Relaxed structures from a DFT study of Sn on Ga's site at the threading screw (c-type) dislocation in GaN (P63mc)

They can include metastable forms and reference structures, such as a clean host or a free molecule. Learned potentials proposed many of the starting structures, and made any amorphous part.

The defect in the dipole's cell (Ga335N336Sn, charge -1), relaxed in r2SCAN:
672
Lattice="17.5781 -19.2567 2.5678 20.6375 19.2567 -2.5087 0 0 10.3674" pbc="T T T"
N 16.968 10.523 -1.352
N 15.384 13.285 -1.423
N 23.314 10.562 -1.298
N 24.897 13.334 -1.29
N 20.146 10.54 -1.248
N 18.562 13.289 -1.21
N 21.728 13.318 -1.168
N 20.126 16.075 -0.967
N 23.297 16.093 -0.996
Ga 13.748 8.693 -0.928
Ga 26.51 8.746 -0.867
Ga 15.345 11.445 -0.821
Ga 15.342 5.945 -0.661
Ga 16.94 8.696 -0.691
Ga 23.326 8.728 -0.656
Ga 24.921 11.483 -0.725
Ga 24.916 5.989 -0.65
Ga 20.136 8.709 -0.597
Ga 18.54 11.444 -0.63
Ga 21.731 11.467 -0.599
Ga 16.945 14.182 -0.602
Ga 18.539 5.959 -0.507
Ga 21.731 5.974 -0.5
Ga 20.13 14.207 -0.475
Ga 23.321 14.223 -0.512
N 4.253 3.24 -0.253
Ga 16.952 3.211 -0.324
Ga 20.142 3.222 -0.269
Ga 23.32 3.24 -0.324
Ga 18.516 16.95 -0.275
Ga 21.704 16.964 -0.236
Ga 12.198 0.462 0.022
Ga 15.386 0.467 -0.005
Ga 18.57 0.469 0.009
Ga 21.743 0.481 0.021
Ga 24.891 0.51 0
N 32.993 3.334 -0.03
N 7.495 3.228 0.058
N 9.263 0.389 0.235
Ga 2.638 2.286 0.229
Ga 17.01 -2.283 0.327
Sn 31.376 1.924 0.274
Ga 23.386 -2.265 0.381
Ga 5.828 2.285 0.352
Ga 34.509 2.273 0.38
Ga 13.827 -2.281 0.486
N 9.05 5.946 0.498
N 31.227 5.982 0.516
Ga 26.569 -2.24 0.598
N 10.617 8.697 0.686
Ga 24.981 -5.019 0.773
N 8.949 -3.14 0.781
N 10.737 3.211 0.806
N 29.579 3.242 0.798
N 29.651 8.746 0.76
N 7.431 -5.917 0.927
Ga 12.245 -5.018 0.916
Ga 10.635 -2.241 0.942
Ga 9.049 2.384 0.872
Ga 7.391 5.03 0.87
Ga 32.89 5.051 0.864
N 12.219 5.939 0.967
N 28.049 5.996 0.973
N 13.79 8.688 1.028
Ga 26.566 -7.789 1.068
N 31.379 -3.182 1.082
Ga 8.983 7.776 1.143
N 26.473 8.749 1.087
N 15.391 11.426 1.132
Ga 10.65 -7.762 1.154
Ga 28.152 -5.007 1.161
N 24.894 11.504 1.229
N 5.816 -3.16 1.317
N 15.369 5.914 1.295
N 24.895 5.962 1.304
N 16.962 8.677 1.263
N 23.308 8.723 1.297
N 18.559 11.444 1.322
Ga 29.738 -7.796 1.425
Ga 9.064 -4.979 1.37
N 13.798 3.134 1.437
N 26.493 3.181 1.39
Ga 10.58 5.021 1.387
Ga 29.702 5.043 1.395
N 18.549 5.927 1.448
N 20.138 8.697 1.356
N 21.726 11.476 1.354
N 16.993 14.186 1.35
N 23.31 14.254 1.441
Ga 7.475 -7.762 1.511
N 34.546 -3.215 1.473
Ga 29.744 -2.202 1.488
N 21.726 5.945 1.454
Ga 12.161 7.783 1.528
N 20.145 14.227 1.478
Ga 31.328 -5.039 1.639
N 16.97 3.162 1.633
N 23.328 3.185 1.632
Ga 28.103 7.825 1.578
Ga 13.755 10.53 1.629
N 7.163 -0.369 1.664
N 28.214 0.381 1.715
N 20.15 3.177 1.687
Ga 26.517 10.578 1.73
N 18.564 16.98 1.679
N 21.721 16.999 1.717
Ga 5.876 -5.027 1.788
N 32.91 -0.454 1.789
N 1.027 -0.41 1.843
N 4.165 -0.389 1.803
Ga 15.344 7.777 1.832
Ga 15.371 13.247 1.809
Ga 7.397 -2.25 1.891
N 36.076 -0.415 1.89
Ga 28.168 2.327 1.908
Ga 13.749 5.024 1.865
Ga 26.527 5.063 1.854
Ga 24.926 7.815 1.867
Ga 16.95 10.519 1.878
Ga 23.332 10.561 1.932
Ga 24.927 13.323 1.939
N 29.493 -0.29 2.036
N 12.251 0.289 1.977
N 15.414 0.394 1.951
N 18.588 0.417 1.965
N 21.773 0.425 1.978
N 24.97 0.418 1.962
Ga 18.543 7.785 1.995
Ga 21.737 7.801 2.009
Ga 20.143 10.537 1.983
Ga 18.554 13.267 2.021
Ga 32.922 -2.326 2.102
Ga 12.228 2.218 2.054
Ga 16.947 5.038 2.097
Ga 23.336 5.059 2.102
Ga 21.736 13.299 2.062
N 18.626 -16.022 2.247
Ga 4.248 -2.278 2.186
N 2.616 2.351 2.185
Ga 20.143 5.048 2.169
Ga 23.324 16.058 2.231
N 15.446 -16.025 2.306
N 17.018 -2.336 2.282
N 20.209 -2.326 2.264
N 23.412 -2.323 2.34
Ga 8.805 0.344 2.31
Ga 15.38 2.287 2.319
Ga 24.946 2.318 2.303
N 34.396 2.346 2.348
N 5.803 2.38 2.302
Ga 20.134 16.035 2.261
N 13.839 -2.359 2.438
Ga 18.563 2.298 2.401
Ga 21.752 2.308 2.406
N 17.006 -13.284 2.506
N 20.212 -13.284 2.51
N 18.616 -5.068 2.487
N 21.812 -5.064 2.531
Ga 31.301 0.726 2.47
N 18.609 -10.546 2.608
N 17.015 -7.805 2.634
N 20.213 -7.806 2.617
N 15.421 -5.076 2.59
N 26.645 -2.341 2.577
Ga 34.449 0.42 2.63
Ga 2.598 0.461 2.584
Ga 5.715 0.474 2.584
N 13.81 -13.251 2.663
N 23.423 -13.292 2.689
N 15.411 -10.535 2.691
N 21.814 -10.547 2.682
N 23.412 -7.803 2.75
N 25.008 -5.054 2.728
Ga 17.007 -0.453 2.703
Ga 20.185 -0.445 2.707
Ga 23.375 -0.431 2.734
Ga 26.578 -0.425 2.743
Ga 37.648 0.447 2.653
Ga 17.036 -16.981 2.798
N 13.814 -7.808 2.805
Ga 13.846 -0.458 2.756
N 8.963 2.271 2.828
N 7.419 5.058 2.824
N 32.832 5.133 2.822
N 25.013 -10.556 2.911
N 12.199 -10.523 2.927
N 12.234 -5.085 2.868
N 10.681 -2.419 2.902
N 26.599 -7.808 3.024
Ga 18.619 -3.199 2.981
Ga 21.806 -3.19 3.013
Ga 4.197 3.211 2.974
Ga 15.417 -14.224 3.127
Ga 18.606 -14.223 3.059
Ga 21.791 -14.222 3.145
N 10.609 -7.761 3.112
N 28.197 -5.078 3.119
Ga 15.446 -3.208 3.071
Ga 10.717 -0.533 3.109
N 9.029 7.763 3.101
Ga 17.015 -11.47 3.241
Ga 20.2 -11.467 3.24
Ga 17.031 -5.957 3.208
Ga 20.211 -5.951 3.182
Ga 25.005 -3.167 3.177
Ga 32.822 3.269 3.245
Ga 15.434 -8.711 3.349
Ga 18.614 -8.712 3.259
Ga 21.797 -8.708 3.32
Ga 23.392 -5.943 3.304
N 9.011 -4.985 3.331
N 31.04 2.559 3.301
Ga 7.374 3.178 3.27
N 10.624 4.968 3.349
Ga 23.381 -11.47 3.399
Ga 13.834 -11.45 3.399
N 29.784 -7.81 3.382
Ga 13.855 -5.969 3.391
Ga 12.304 -3.236 3.37
N 29.925 -2.507 3.427
N 29.558 5.158 3.35
Ga 24.973 -8.715 3.53
N 7.431 -7.745 3.468
N 12.202 7.747 3.486
N 28.042 7.854 3.533
Ga 12.239 -8.696 3.584
Ga 26.557 -5.958 3.589
N 31.419 -5.105 3.59
N 13.79 10.521 3.585
Ga 10.648 -11.455 3.707
Ga 10.656 -5.927 3.736
N 5.845 -4.976 3.746
Ga 28.193 -3.242 3.672
Ga 8.976 5.923 3.723
Ga 31.262 5.976 3.738
N 26.479 10.589 3.685
N 7.431 -2.168 3.85
N 13.793 4.982 3.823
N 26.442 5.063 3.812
N 15.375 7.758 3.787
N 24.887 7.814 3.822
N 16.967 10.526 3.831
N 15.383 13.29 3.762
Ga 9.062 -8.684 3.919
Ga 28.149 -8.718 3.855
N 27.923 2.295 3.869
N 18.552 7.774 3.948
Ga 10.571 8.696 3.913
N 20.142 10.544 3.936
N 23.311 10.566 3.886
N 24.895 13.338 3.895
Ga 29.751 -5.973 4.003
Ga 9.08 -3.161 3.986
N 33.026 -2.345 4.043
Ga 29.741 -0.702 4.024
N 12.24 2.176 3.998
Ga 10.562 3.136 3.999
N 21.723 7.792 3.961
Ga 29.695 8.74 3.988
N 18.556 13.3 3.974
N 21.725 13.321 4.016
N 4.258 -2.231 4.141
Ga 29.486 3.385 4.059
N 16.964 5.008 4.052
N 20.135 5.024 4.122
N 23.297 5.04 4.056
Ga 7.478 -5.924 4.155
Ga 12.152 5.929 4.194
Ga 28.059 6.044 4.214
N 20.122 16.079 4.217
N 23.295 16.095 4.187
Ga 31.396 -3.314 4.344
N 15.381 2.245 4.272
N 24.852 2.282 4.256
Ga 13.748 8.695 4.256
Ga 26.502 8.758 4.32
N 31.389 0.228 4.442
N 18.555 2.263 4.356
N 21.719 2.273 4.36
Ga 15.346 11.448 4.363
Ga 5.897 -3.173 4.542
N 2.65 0.501 4.536
N 5.851 0.535 4.516
Ga 15.342 5.946 4.522
Ga 24.906 5.997 4.534
Ga 16.939 8.698 4.493
Ga 23.322 8.732 4.528
Ga 24.918 11.488 4.46
N 34.527 0.47 4.587
N 37.686 0.487 4.607
Ga 26.464 3.266 4.618
Ga 20.133 8.712 4.587
Ga 18.537 11.451 4.552
Ga 21.729 11.47 4.585
Ga 16.939 14.2 4.58
Ga 34.553 -3.271 4.706
N 13.777 -0.507 4.712
N 16.978 -0.49 4.658
N 20.159 -0.483 4.661
N 23.316 -0.48 4.687
N 26.409 -0.479 4.702
Ga 13.741 3.198 4.66
Ga 18.538 5.96 4.677
Ga 21.727 5.977 4.684
Ga 20.127 14.21 4.709
Ga 23.319 14.225 4.672
N 16.996 -16.919 4.757
N 18.601 -3.226 4.936
Ga 7.506 -0.403 4.903
Ga 28.03 0.518 4.914
N 4.25 3.239 4.931
Ga 16.951 3.211 4.86
Ga 20.139 3.223 4.915
Ga 23.312 3.243 4.861
Ga 18.515 16.956 4.914
Ga 21.702 16.965 4.948
N 18.599 -14.176 5.014
N 15.394 -3.229 5.028
N 21.805 -3.224 4.97
Ga 32.962 -0.588 4.983
Ga 4.258 -0.449 5.037
N 15.394 -14.183 5.084
N 21.798 -14.168 5.099
N 20.212 -5.965 5.136
N 25.014 -3.22 5.138
Ga 1.06 -0.465 5.072
Ga 36.095 -0.485 5.116
N 10.464 -0.404 5.089
N 17.003 -11.443 5.195
N 20.206 -11.44 5.193
N 18.609 -8.704 5.212
N 17.007 -5.963 5.162
Ga 12.197 0.462 5.206
Ga 15.385 0.467 5.179
Ga 18.569 0.469 5.193
Ga 21.741 0.481 5.205
Ga 24.888 0.511 5.183
Ga 31.295 2.061 5.198
N 7.494 3.228 5.241
N 32.893 3.21 5.24
N 15.407 -8.697 5.304
N 21.813 -8.706 5.274
N 13.798 -5.956 5.348
N 23.418 -5.966 5.261
N 12.168 -3.201 5.333
N 23.408 -11.452 5.353
N 13.805 -11.424 5.355
N 9.263 0.389 5.419
Ga 2.633 2.286 5.412
Ga 15.387 -16.071 5.531
Ga 18.591 -16.054 5.476
N 12.199 -8.688 5.54
N 25.012 -8.723 5.486
N 26.615 -5.967 5.547
Ga 17.01 -2.283 5.511
Ga 20.198 -2.279 5.491
Ga 5.826 2.285 5.536
N 28.24 -3.184 5.632
Ga 23.385 -2.265 5.564
Ga 34.491 2.238 5.564
Ga 17.002 -13.308 5.734
Ga 20.188 -13.299 5.739
N 10.6 -11.433 5.664
N 10.592 -5.925 5.696
Ga 18.613 -5.033 5.717
Ga 13.827 -2.281 5.67
N 9.049 5.944 5.682
N 31.223 5.962 5.691
Ga 18.604 -10.547 5.838
N 28.196 -8.733 5.812
Ga 20.204 -7.788 5.846
Ga 15.428 -5.035 5.82
Ga 21.799 -5.029 5.76
Ga 26.565 -2.236 5.778
Ga 13.831 -13.285 5.892
Ga 23.372 -13.305 5.915
Ga 15.425 -10.54 5.923
Ga 21.79 -10.545 5.911
N 9.018 -8.679 5.875
Ga 17.021 -7.788 5.866
N 10.616 8.694 5.869
N 29.655 8.734 5.944
Ga 13.834 -7.785 6.035
Ga 23.389 -7.788 5.978
N 29.793 -5.961 5.961
Ga 24.981 -5.019 5.955
N 8.949 -3.139 5.965
N 29.695 3.12 6.013
N 10.737 3.21 5.99
Ga 32.867 5.008 6.04
Ga 24.975 -10.557 6.138
N 7.43 -5.914 6.111
Ga 12.245 -5.018 6.1
Ga 10.635 -2.24 6.126
Ga 9.048 2.384 6.055
Ga 7.39 5.029 6.054
Ga 12.237 -10.534 6.155
N 12.219 5.938 6.151
N 28.076 5.952 6.161
N 13.79 8.686 6.211
Ga 10.651 -7.761 6.339
Ga 26.565 -7.789 6.251
Ga 28.149 -5.01 6.343
N 31.388 -3.173 6.275
Ga 8.982 7.774 6.327
N 26.484 8.734 6.273
N 15.391 11.423 6.316
N 16.963 8.675 6.447
N 24.899 11.498 6.414
N 5.815 -3.159 6.501
N 15.369 5.913 6.479
N 24.904 5.955 6.489
N 20.14 8.694 6.54
N 23.313 8.719 6.482
N 18.562 11.438 6.504
N 21.728 11.474 6.538
N 17 14.171 6.529
Ga 29.74 -7.792 6.609
Ga 9.064 -4.978 6.554
N 13.799 3.133 6.621
N 26.515 3.17 6.571
Ga 10.579 5.021 6.571
Ga 29.736 4.984 6.574
N 18.55 5.926 6.632
N 21.73 5.942 6.638
N 23.313 14.252 6.625
Ga 7.474 -7.759 6.695
N 34.534 -3.184 6.658
Ga 29.731 -2.223 6.65
Ga 12.16 7.781 6.712
N 20.146 14.226 6.662
Ga 31.331 -5.034 6.831
N 7.163 -0.369 6.848
N 16.971 3.161 6.817
N 23.336 3.181 6.817
Ga 28.116 7.8 6.76
Ga 13.754 10.528 6.812
N 32.884 -0.356 6.938
N 28.222 0.361 6.884
N 20.153 3.176 6.871
Ga 26.522 10.569 6.914
N 18.564 16.981 6.867
N 21.723 16.999 6.901
Ga 5.875 -5.025 6.972
N 1.024 -0.41 7.027
N 4.165 -0.389 6.987
Ga 13.749 5.024 7.049
Ga 26.535 5.05 7.041
Ga 15.344 7.776 7.015
Ga 15.371 13.244 6.992
Ga 7.397 -2.25 7.075
N 36.065 -0.411 7.079
N 15.414 0.393 7.135
N 18.589 0.417 7.149
N 24.977 0.412 7.147
Ga 28.184 2.295 7.087
Ga 24.93 7.81 7.052
Ga 16.951 10.517 7.062
Ga 23.335 10.558 7.116
Ga 24.93 13.32 7.123
N 29.522 -0.279 7.18
N 12.251 0.288 7.161
N 21.775 0.424 7.162
Ga 12.228 2.217 7.238
Ga 18.544 7.784 7.179
Ga 21.74 7.798 7.193
Ga 20.146 10.533 7.167
Ga 18.559 13.258 7.204
Ga 21.738 13.298 7.246
Ga 32.908 -2.281 7.273
Ga 16.948 5.038 7.281
Ga 23.34 5.056 7.287
N 18.618 -16.023 7.431
Ga 4.248 -2.278 7.369
N 20.208 -2.326 7.447
N 2.619 2.351 7.368
Ga 20.145 5.047 7.353
Ga 20.136 16.035 7.446
Ga 23.325 16.056 7.415
N 15.418 -16.033 7.487
N 17.017 -2.336 7.466
N 23.408 -2.324 7.523
Ga 8.805 0.344 7.494
Ga 15.38 2.286 7.503
Ga 24.957 2.313 7.488
N 5.804 2.38 7.485
N 34.43 2.351 7.53
N 13.838 -2.36 7.622
Ga 18.565 2.298 7.585
Ga 21.756 2.307 7.59
N 16.998 -13.29 7.689
N 20.209 -13.286 7.693
N 18.614 -5.07 7.671
N 21.809 -5.065 7.715
Ga 31.308 0.612 7.7
N 13.791 -13.286 7.846
N 18.606 -10.549 7.792
N 17.011 -7.81 7.819
N 20.211 -7.808 7.8
N 15.42 -5.078 7.774
N 26.636 -2.351 7.758
Ga 34.457 0.443 7.836
Ga 2.597 0.461 7.768
Ga 5.715 0.474 7.768
Ga 37.647 0.451 7.835
N 23.422 -13.293 7.872
N 15.403 -10.548 7.876
N 21.812 -10.549 7.866
N 23.409 -7.806 7.933
N 25.004 -5.059 7.911
Ga 13.846 -0.459 7.939
Ga 17.007 -0.453 7.887
Ga 20.186 -0.445 7.891
Ga 23.377 -0.433 7.918
Ga 26.582 -0.436 7.933
Ga 17.023 -16.98 7.977
N 13.812 -7.812 7.989
N 8.963 2.27 8.012
N 7.419 5.058 8.008
N 32.828 5.141 7.984
N 25.011 -10.56 8.094
N 12.196 -10.534 8.111
N 12.234 -5.088 8.052
N 10.681 -2.42 8.086
Ga 18.602 -14.224 8.243
N 26.594 -7.818 8.206
Ga 18.618 -3.201 8.165
Ga 21.804 -3.191 8.197
Ga 4.198 3.211 8.157
Ga 15.411 -14.235 8.312
Ga 21.788 -14.223 8.329
N 10.609 -7.766 8.296
N 28.183 -5.104 8.299
Ga 15.446 -3.209 8.255
Ga 10.717 -0.534 8.293
N 9.028 7.762 8.285
Ga 17.012 -11.474 8.425
Ga 20.198 -11.468 8.423
Ga 18.612 -8.714 8.442
Ga 17.029 -5.96 8.392
Ga 20.209 -5.953 8.366
Ga 24.998 -3.172 8.361
N 31.134 2.432 8.444
Ga 32.866 3.273 8.396
Ga 15.43 -8.719 8.533
Ga 21.794 -8.71 8.504
Ga 23.388 -5.946 8.488
N 9.012 -4.988 8.515
Ga 7.374 3.178 8.454
N 10.624 4.967 8.533
N 29.595 5.107 8.524
Ga 13.825 -11.471 8.582
Ga 23.379 -11.473 8.583
N 29.782 -7.816 8.565
Ga 13.854 -5.972 8.575
Ga 12.304 -3.238 8.554
N 29.881 -2.567 8.57
Ga 24.969 -8.721 8.714
N 7.433 -7.75 8.652
N 12.202 7.746 8.67
N 28.053 7.83 8.713
Ga 12.238 -8.704 8.767
Ga 26.546 -5.971 8.774
N 31.415 -5.113 8.777
N 13.789 10.518 8.768
Ga 10.648 -11.473 8.89
Ga 10.656 -5.931 8.92
N 5.847 -4.978 8.93
Ga 28.162 -3.275 8.855
Ga 8.976 5.922 8.906
Ga 31.274 5.972 8.927
N 26.483 10.58 8.868
Ga 28.147 -8.721 9.038
N 7.432 -2.17 9.034
N 27.942 2.26 9.042
N 13.794 4.982 9.006
N 26.455 5.047 8.995
N 15.375 7.756 8.971
N 24.892 7.807 9.005
Ga 9.063 -8.693 9.102
N 18.553 7.772 9.132
N 21.726 7.79 9.145
Ga 10.57 8.695 9.097
Ga 29.746 -5.979 9.186
Ga 9.081 -3.163 9.17
N 33.045 -2.382 9.199
Ga 29.705 -0.78 9.192
N 12.24 2.176 9.182
Ga 10.562 3.135 9.182
Ga 29.527 3.328 9.217
N 16.965 5.008 9.236
N 23.302 5.038 9.239
Ga 29.697 8.736 9.171
Ga 7.479 -5.927 9.338
N 4.259 -2.232 9.325
N 20.138 5.024 9.306
N 24.864 2.279 9.439
Ga 12.151 5.928 9.378
Ga 28.08 6.016 9.393
Ga 31.386 -3.311 9.511
N 31.391 -0.007 9.509
N 15.382 2.245 9.456
N 18.557 2.263 9.539
N 21.724 2.273 9.543
Ga 5.897 -3.174 9.725
N 2.65 0.5 9.72
N 5.851 0.535 9.7
N 16.978 -0.49 9.842
N 20.16 -0.483 9.845
N 34.503 0.473 9.789
N 37.685 0.488 9.789
Ga 13.741 3.198 9.844
Ga 26.489 3.252 9.804
N 17.003 -16.916 9.936
Ga 34.563 -3.294 9.885
N 13.777 -0.507 9.895
N 23.318 -0.481 9.87
N 26.411 -0.484 9.89
N 18.601 -3.226 10.12
Ga 7.506 -0.403 10.087
Ga 28.04 0.499 10.109
N 18.6 -14.175 10.198
N 15.395 -3.229 10.211
N 21.805 -3.224 10.154
Ga 32.971 -0.659 10.195
Ga 4.258 -0.45 10.22
N 15.397 -14.178 10.27
N 21.798 -14.168 10.283
N 17.008 -5.963 10.346
N 20.212 -5.964 10.32
N 25.015 -3.222 10.323
Ga 1.059 -0.465 10.255
Ga 36.091 -0.48 10.301
N 10.465 -0.404 10.273
N 17.004 -11.441 10.379
N 20.206 -11.439 10.376
N 18.61 -8.703 10.396
N 23.418 -5.967 10.445
N 23.407 -11.453 10.537
N 13.805 -11.425 10.536
N 15.407 -8.697 10.486
N 21.813 -8.707 10.458
N 13.798 -5.957 10.532
N 12.169 -3.201 10.517
Ga 15.406 -16.064 10.719
Ga 18.596 -16.053 10.659
N 12.199 -8.69 10.724
N 25.012 -8.724 10.671
N 26.614 -5.968 10.733
Ga 20.198 -2.279 10.675
N 10.601 -11.439 10.848
N 28.242 -3.186 10.818
Ga 17.004 -13.304 10.918
Ga 20.189 -13.298 10.922
N 10.592 -5.926 10.879
Ga 18.614 -5.033 10.901
Ga 21.8 -5.029 10.944
Ga 18.605 -10.546 11.022
N 28.195 -8.736 10.996
Ga 17.021 -7.788 11.049
Ga 20.204 -7.788 11.03
Ga 15.429 -5.035 11.004
Ga 13.827 -13.286 11.075
Ga 23.373 -13.305 11.099
Ga 15.425 -10.54 11.105
Ga 21.79 -10.545 11.095
N 9.018 -8.684 11.058
N 29.789 -5.968 11.144
Ga 13.834 -7.786 11.218
Ga 23.39 -7.788 11.162
Ga 24.975 -10.558 11.322
Ga 12.237 -10.535 11.337
